Relaxed crystal structures

BaP2N4 (P-31m), relaxed in r2SCAN:
{"group": "P-31m", "cell": {"a": 5.09, "c": 8.254}, "sites": [["Ba", "1a", 0, 0, 0], ["Ba", "1b", 0, 0, 0.5], ["P", "4h", "1/3", "2/3", 0.3051], ["N", "2d", "1/3", "2/3", 0.5], ["N", "6k", 0.4118, 0, 0.2364]]}

BaSrP4N8 (Imm2), relaxed in r2SCAN:
{"group": "Imm2", "cell": {"a": 8.233, "b": 8.771, "c": 4.887}, "sites": [["Sr", "2a", 0, 0, 0.5], ["Ba", "2b", 0, 0.5, 0.0486], ["P", "8e", 0.1927, 0.1677, 0.0019], ["N", "4c", 0.2663, 0, 0.0868], ["N", "4d", 0, 0.1716, 0.0694], ["N", "8e", 0.2811, 0.3021, 0.1751]]}

BaP2N4 (P-62m), relaxed in r2SCAN:
{"group": "P-62m", "cell": {"a": 5.091, "c": 8.238}, "sites": [["Ba", "1a", 0, 0, 0], ["Ba", "1b", 0, 0, 0.5], ["P", "4h", "1/3", "2/3", 0.3047], ["N", "2d", "1/3", "2/3", 0.5], ["N", "6i", 0.4116, 0, 0.2358]]}

BaAlSiN3 (Cc), relaxed in r2SCAN:
{"group": "Cc", "cell": {"a": 9.912, "b": 5.892, "c": 5.234, "beta": 89.98}, "sites": [["Ba", "4a", 0, 0.3253, 0.5], ["Si", "4a", 0.1764, 0.1409, 0.0003], ["Al", "4a", 0.8192, 0.1432, 0.0081], ["N", "4a", 0.2353, 0.1061, 0.3253], ["N", "4a", 0.7558, 0.1284, 0.3515], ["N", "4a", 0.0049, 0.1743, 0.9979]]}
